Relaxed crystal structures

LiHoO2 (P21/c), relaxed in r2SCAN+rVV10:
{"group": "P2_1/c", "cell": {"a": 6.095, "b": 6.085, "c": 6.187, "beta": 118.98}, "sites": [["Li", "4e", 0.2078, 0.1557, 0.435], ["Ho", "4e", 0.2666, 0.6309, 0.522], ["O", "4e", 0.0458, 0.608, 0.7374], ["O", "4e", 0.4869, 0.173, 0.1541]]}

LiHoS2 (R-3m), relaxed in r2SCAN+rVV10:
{"group": "R-3m", "cell": {"a": 3.866, "c": 18.35}, "sites": [["Ho", "3a", 0, 0, 0], ["Li", "3b", 0, 0, 0.5], ["S", "6c", 0, 0, 0.2498]]}

Li3HoBr6 (C2/m), relaxed in r2SCAN+rVV10:
{"group": "C2/m", "cell": {"a": 6.781, "b": 11.754, "c": 6.733, "beta": 109.39}, "sites": [["Ho", "2a", 0, 0, 0], ["Li", "4g", 0, 0.3374, 0], ["Li", "2d", 0, 0.5, 0.5], ["Br", "4i", 0.2556, 0, 0.7532], ["Br", "8j", 0.2569, 0.1655, 0.2462]]}

LiHo(CN2)2 (Pbcn), relaxed in r2SCAN+rVV10:
{"group": "Pbcn", "cell": {"a": 9.798, "b": 6.864, "c": 5.988}, "sites": [["Ho", "4c", 0, 0.1425, 0.25], ["Li", "4c", 0, 0.6137, 0.25], ["C", "8d", 0.2487, 0.3868, 0.4197], ["N", "8d", 0.1248, 0.3843, 0.4174], ["N", "8d", 0.3748, 0.3903, 0.4226]]}

LiHo(CN2)2 (C2/c), relaxed in r2SCAN+rVV10:
{"group": "C2/c", "cell": {"a": 9.569, "b": 6.637, "c": 6.099, "beta": 97.49}, "sites": [["Ho", "4e", 0, 0.1608, 0.25], ["Li", "4e", 0, 0.6247, 0.25], ["C", "8f", 0.2437, 0.4956, 0.4807], ["N", "8f", 0.1286, 0.417, 0.439], ["N", "8f", 0.3617, 0.5726, 0.5238]]}

LiHo(CN2)2 (C2/m), relaxed in r2SCAN+rVV10:
{"group": "C2/m", "cell": {"a": 10.114, "b": 3.539, "c": 5.766, "beta": 106.29}, "sites": [["Ho", "2a", 0, 0, 0], ["Li", "2d", 0, 0.5, 0.5], ["C", "4i", 0.2483, 0, 0.748], ["N", "4i", 0.1253, 0, 0.723], ["N", "4i", 0.3744, 0, 0.7761]]}

LiHo(CN2)2 (C2/m), relaxed in r2SCAN+rVV10:
{"group": "C2/m", "cell": {"a": 12.548, "b": 3.553, "c": 10.245, "beta": 109.76}, "sites": [["Ho", "4i", 0.231, 0, 0.2409], ["Li", "4i", 0.952, 0, 0.2639], ["C", "4i", 0.3689, 0, 0.0315], ["C", "4i", 0.1391, 0, 0.4992], ["N", "4i", 0.3855, 0, 0.1557], ["N", "4i", 0.3507, 0, 0.9054], ["N", "4i", 0.1178, 0, 0.375], ["N", "4i", 0.1615, 0, 0.6267]]}

LiHo(CN2)2 (C2/m), relaxed in r2SCAN:
{"group": "C2/m", "cell": {"a": 12.699, "b": 3.575, "c": 10.217, "beta": 109.13}, "sites": [["Ho", "4i", 0.2317, 0, 0.2415], ["Li", "4i", 0.9517, 0, 0.2644], ["C", "4i", 0.367, 0, 0.0312], ["C", "4i", 0.1394, 0, 0.4984], ["N", "4i", 0.3853, 0, 0.1559], ["N", "4i", 0.3471, 0, 0.9047], ["N", "4i", 0.1163, 0, 0.3738], ["N", "4i", 0.1635, 0, 0.6263]]}

LiHo(CN2)2 (Pnma), relaxed in r2SCAN+rVV10:
{"group": "Pnma", "cell": {"a": 10.172, "b": 3.564, "c": 11.613}, "sites": [["Ho", "4c", 0.746, 0.25, 0.9856], ["Li", "4c", 0.1569, 0.25, 0.7959], ["C", "4c", 0.0316, 0.25, 0.1176], ["C", "4c", 0.4534, 0.25, 0.8802], ["N", "4c", 0.9122, 0.25, 0.124], ["N", "4c", 0.1527, 0.25, 0.1105], ["N", "4c", 0.5705, 0.25, 0.8627], ["N", "4c", 0.3335, 0.25, 0.9009]]}

Li5Ho3(CN2)7 (C2/m), relaxed in r2SCAN+rVV10:
{"group": "C2/m", "cell": {"a": 41.336, "b": 3.552, "c": 10.086, "beta": 99.52}, "sites": [["Ho", "4i", 0.7516, 0, 0.2502], ["Ho", "4i", 0.616, 0, 0.0172], ["Ho", "4i", 0.1098, 0, 0.5145], ["Li", "4i", 0.1841, 0, 0.1421], ["Li", "4i", 0.6793, 0, 0.6254], ["Li", "4i", 0.0545, 0, 0.9125], ["Li", "4i", 0.5138, 0, 0.7989], ["Li", "4i", 0.0239, 0, 0.3322], ["C", "2a", 0, 0, 0], ["C", "2d", 0, 0.5, 0.5], ["C", "4i", 0.7152, 0, 0.9445], ["C", "4i", 0.2161, 0, 0.4388], ["C", "4i", 0.6466, 0, 0.3259], ["C", "4i", 0.1479, 0, 0.8135], ["C", "4i", 0.5778, 0, 0.7243], ["C", "4i", 0.0797, 0, 0.204], ["N", "4i", 0.7112, 0, 0.061], ["N", "4i", 0.7196, 0, 0.826], ["N", "4i", 0.2111, 0, 0.5537], ["N", "4i", 0.2215, 0, 0.3214], ["N", "4i", 0.6527, 0, 0.2122], ["N", "4i", 0.6402, 0, 0.4415], ["N", "4i", 0.1529, 0, 0.6987], ["N", "4i", 0.1423, 0, 0.9309], ["N", "4i", 0.5699, 0, 0.8365], ["N", "4i", 0.5863, 0, 0.614], ["N", "4i", 0.0739, 0, 0.317], ["N", "4i", 0.0861, 0, 0.0876], ["N", "4i", 0.0063, 0, 0.8851], ["N", "4i", 0.5063, 0, 0.3854]]}

LiHo(CN2)2 (Pnnm), relaxed in r2SCAN+rVV10:
{"group": "Pnnm", "cell": {"a": 9.775, "b": 5.833, "c": 3.529}, "sites": [["Ho", "2a", 0, 0, 0], ["Li", "2d", 0, 0.5, 0.5], ["C", "4g", 0.2481, 0.34, 0], ["N", "4g", 0.1241, 0.3371, 0], ["N", "4g", 0.3749, 0.3438, 0]]}

LiHo(CN2)2 (C2/m), relaxed in r2SCAN+rVV10:
{"group": "C2/m", "cell": {"a": 10.083, "b": 3.813, "c": 10.371, "beta": 100.43}, "sites": [["Ho", "4i", 0.0847, 0, 0.1841], ["Li", "4i", 0.7039, 0, 0.4116], ["C", "4i", 0.3916, 0, 0.3498], ["C", "4i", 0.7944, 0, 0.105], ["N", "4i", 0.2832, 0, 0.3878], ["N", "4i", 0.4988, 0, 0.3081], ["N", "4i", 0.8828, 0, 0.0396], ["N", "4i", 0.7074, 0, 0.1733]]}

LiHoP2S6 (P-31c), relaxed in r2SCAN+rVV10:
{"group": "P-31c", "cell": {"a": 6.245, "c": 12.982}, "sites": [["Ho", "2a", 0, 0, 0.25], ["Li", "2d", "2/3", "1/3", 0.25], ["P", "4f", "1/3", "2/3", 0.165], ["S", "12i", 0.3377, 0.3559, 0.1226]]}

LiHoSiO4 (Pnma), relaxed in r2SCAN+rVV10:
{"group": "Pnma", "cell": {"a": 10.684, "b": 6.275, "c": 4.869}, "sites": [["Li", "4a", 0, 0, 0], ["Ho", "4c", 0.2777, 0.25, 0.9657], ["Si", "4c", 0.0848, 0.25, 0.4064], ["O", "4c", 0.0924, 0.25, 0.7358], ["O", "4c", 0.4459, 0.25, 0.2264], ["O", "8d", 0.1601, 0.0473, 0.2645]]}

LiHoF4 (I41/a), relaxed in r2SCAN+rVV10:
{"group": "I4_1/a", "origin": 2, "cell": {"a": 5.106, "c": 10.592}, "sites": [["Li", "4a", 0, 0.25, 0.125], ["Ho", "4b", 0, 0.25, 0.625], ["F", "16f", 0.2195, 0.4144, 0.4562]]}
